Relaxed structures: R-3m Ca2PI(0001) on Fm-3m Rb2SnCl6(111)

6 cells of Ca2PI(0001) on 2 of Rb2SnCl6(111), with [1-100] along [10-1]; the film is strained by −4.6% and −4.6% in the plane and +3.1% along its normal. The learned potential PET-MAD placed the film on the substrate, for up to three pairs of terminations. DFT then relaxed up to 6 Å on each side of the interface, with the rest of the substrate held and the rest of the film rigid, and the same atoms of each slab alone.

The interface (36 Ca, 48 Cl, 18 I, 18 P, 16 Rb and 8 Sn atoms), relaxed in r2SCAN+rVV10:
144
Lattice="7.087 0 0 0 12.2751 0 0 0 60.48" pbc="T T F"
Cl 1.737 1.01 7.326
Cl 5.344 1.005 7.331
Cl 3.543 4.129 7.324
Cl 1.801 7.142 7.331
Cl 5.28 7.147 7.326
Cl 7.086 10.267 7.324
Rb 0 4.092 7.493
Rb 3.543 10.229 7.493
Sn 0.002 0 8.705
Sn 3.545 6.137 8.705
Rb 3.544 2.048 10.225
Cl 7.084 1.983 10.155
Cl 1.827 5.145 10.152
Cl 5.261 5.146 10.155
Cl 3.541 8.121 10.155
Rb 0 8.186 10.225
Cl 1.717 11.283 10.155
Cl 5.37 11.283 10.152
Rb 0 0 13.098
Cl 3.543 0.051 13.134
Cl 1.816 3.043 13.134
Cl 5.271 3.043 13.134
Rb 3.543 6.138 13.098
Cl 0 6.189 13.134
Cl 1.728 9.181 13.134
Cl 5.359 9.181 13.134
Sn 3.543 2.046 14.544
Sn 0 8.183 14.544
Cl 1.816 1.048 15.955
Cl 5.271 1.048 15.955
Cl 3.543 4.041 15.955
Rb 0 4.092 15.991
Cl 1.728 7.186 15.955
Cl 5.359 7.186 15.955
Cl 0 10.178 15.955
Rb 3.543 10.229 15.991
Rb 3.543 2.046 18.884
Cl 0 2.097 18.92
Cl 1.728 5.089 18.92
Cl 5.359 5.089 18.92
Rb 0 8.183 18.884
Cl 3.543 8.234 18.92
Cl 1.816 11.227 18.92
Cl 5.271 11.227 18.92
Sn 0 4.092 20.331
Sn 3.543 10.229 20.331
Cl 1.728 3.094 21.741
Cl 5.359 3.094 21.741
Cl 0 6.086 21.741
Cl 1.816 9.232 21.741
Cl 5.271 9.232 21.741
Cl 3.543 12.224 21.741
Rb 0 0 21.777
Rb 3.543 6.138 21.777
Cl 1.715 0.999 24.625
Rb 0.011 4.095 24.641
Rb 3.558 10.22 24.616
Cl 7.075 10.305 24.616
Cl 5.362 0.996 24.657
Cl 3.54 4.146 24.697
Cl 1.859 7.129 24.669
Cl 5.273 7.1 24.665
Sn 0.01 0.001 26.079
Sn 3.559 6.135 26.139
Rb 0.017 8.2 27.195
Rb 3.545 2.028 27.276
Cl 0.024 2.016 27.439
Cl 1.797 11.247 27.373
Cl 5.306 5.12 27.49
Cl 1.812 5.158 27.516
Cl 3.578 8.157 27.502
Cl 5.362 11.259 27.459
I 0.24 3.997 30.76
I 0.286 8.105 30.753
I 0.247 12.206 30.778
Ca 1.438 1.963 32.896
Ca 1.458 6.04 32.864
Ca 1.452 10.164 32.896
Ca 5.211 8.104 33.018
Ca 5.216 12.198 33.042
Ca 5.218 4.003 33.057
P 2.75 4.01 34.323
P 2.752 8.099 34.307
P 2.753 12.198 34.332
P 6.292 1.962 34.543
P 6.299 6.064 34.508
P 6.29 10.143 34.518
Ca 3.892 6.061 35.84
Ca 3.887 10.143 35.846
Ca 3.883 1.967 35.859
Ca 0.431 4.018 35.912
Ca 0.435 8.101 35.902
Ca 0.429 12.188 35.918
I 1.573 1.965 38.212
I 5.116 4.011 38.212
I 1.573 6.057 38.212
I 5.116 8.103 38.212
I 1.573 10.149 38.212
I 5.116 12.195 38.212
Ca 6.297 1.966 40.543
Ca 2.753 4.011 40.543
Ca 6.297 6.057 40.543
Ca 2.753 8.103 40.543
Ca 6.297 10.149 40.543
Ca 2.753 12.195 40.543
P 3.935 1.965 42.018
P 0.391 4.01 42.018
P 3.935 6.056 42.018
P 0.391 8.102 42.018
P 3.935 10.148 42.018
P 0.391 12.194 42.018
Ca 1.573 1.965 43.492
Ca 5.117 4.011 43.492
Ca 1.573 6.057 43.492
Ca 5.117 8.103 43.492
Ca 1.573 10.149 43.492
Ca 5.117 12.194 43.492
I 6.297 1.965 45.824
I 2.754 4.011 45.824
I 6.297 6.057 45.824
I 2.754 8.103 45.824
I 6.297 10.149 45.824
I 2.754 12.195 45.824
Ca 0.34 4.008 48.098
Ca 0.34 8.099 48.098
Ca 0.34 12.191 48.098
Ca 3.986 1.963 48.164
Ca 3.986 6.055 48.164
Ca 3.986 10.147 48.164
P 1.568 1.961 49.497
P 1.568 6.053 49.497
P 1.568 10.144 49.497
P 5.117 4.009 49.702
P 5.117 8.101 49.702
P 5.117 12.192 49.702
Ca 2.648 4.006 50.996
Ca 2.648 8.098 50.996
Ca 2.648 12.189 50.996
Ca 6.422 1.963 51.154
Ca 6.422 6.055 51.154
Ca 6.422 10.147 51.154
I 0.52 4.011 53.278
I 0.52 8.103 53.278
I 0.52 12.195 53.278

The strained slab of R-3m Ca2PI(0001) alone (36 Ca, 18 I and 18 P atoms), relaxed in r2SCAN+rVV10:
72
Lattice="7.087 0 0 0 12.2751 0 0 0 35.84" pbc="T T F"
I 0.246 4.016 6.647
I 0.245 8.109 6.647
I 0.245 12.201 6.647
Ca 1.44 1.97 8.785
Ca 1.44 6.062 8.785
Ca 1.44 10.154 8.785
Ca 5.215 4.015 8.947
Ca 5.215 8.107 8.947
Ca 5.215 12.199 8.947
P 2.745 4.016 10.225
P 2.745 8.108 10.225
P 2.745 12.2 10.225
P 6.291 1.97 10.434
P 6.291 6.061 10.434
P 6.291 10.153 10.434
Ca 3.881 1.97 11.753
Ca 0.43 4.015 11.82
Ca 3.881 6.062 11.753
Ca 0.43 8.107 11.82
Ca 3.881 10.153 11.753
Ca 0.43 12.199 11.82
I 1.571 1.968 14.116
I 5.114 4.014 14.116
I 1.571 6.06 14.116
I 5.114 8.106 14.116
I 1.571 10.152 14.116
I 5.114 12.198 14.116
Ca 6.295 1.969 16.447
Ca 2.752 4.014 16.447
Ca 6.295 6.06 16.447
Ca 2.752 8.106 16.447
Ca 6.295 10.152 16.447
Ca 2.752 12.198 16.447
P 3.933 1.967 17.922
P 0.39 4.013 17.922
P 3.933 6.059 17.922
P 0.39 8.105 17.922
P 3.933 10.151 17.922
P 0.39 12.197 17.922
Ca 1.571 1.968 19.395
Ca 5.115 4.014 19.395
Ca 1.571 6.06 19.395
Ca 5.115 8.106 19.395
Ca 1.571 10.152 19.395
Ca 5.115 12.197 19.395
I 6.295 1.968 21.727
I 2.752 4.014 21.727
I 6.295 6.06 21.727
I 2.752 8.106 21.727
I 6.295 10.152 21.727
I 2.752 12.198 21.727
Ca 0.339 4.011 24.002
Ca 0.339 8.102 24.002
Ca 0.339 12.194 24.002
Ca 3.985 1.966 24.068
Ca 3.985 6.058 24.068
Ca 3.985 10.15 24.068
P 1.566 1.964 25.401
P 1.566 6.055 25.401
P 1.566 10.147 25.401
P 5.115 4.012 25.606
P 5.115 8.103 25.606
P 5.115 12.195 25.606
Ca 2.647 4.009 26.9
Ca 2.647 8.101 26.9
Ca 2.647 12.192 26.9
Ca 6.42 1.966 27.058
Ca 6.42 6.058 27.058
Ca 6.42 10.15 27.058
I 0.519 4.014 29.182
I 0.519 8.106 29.182
I 0.519 12.198 29.182
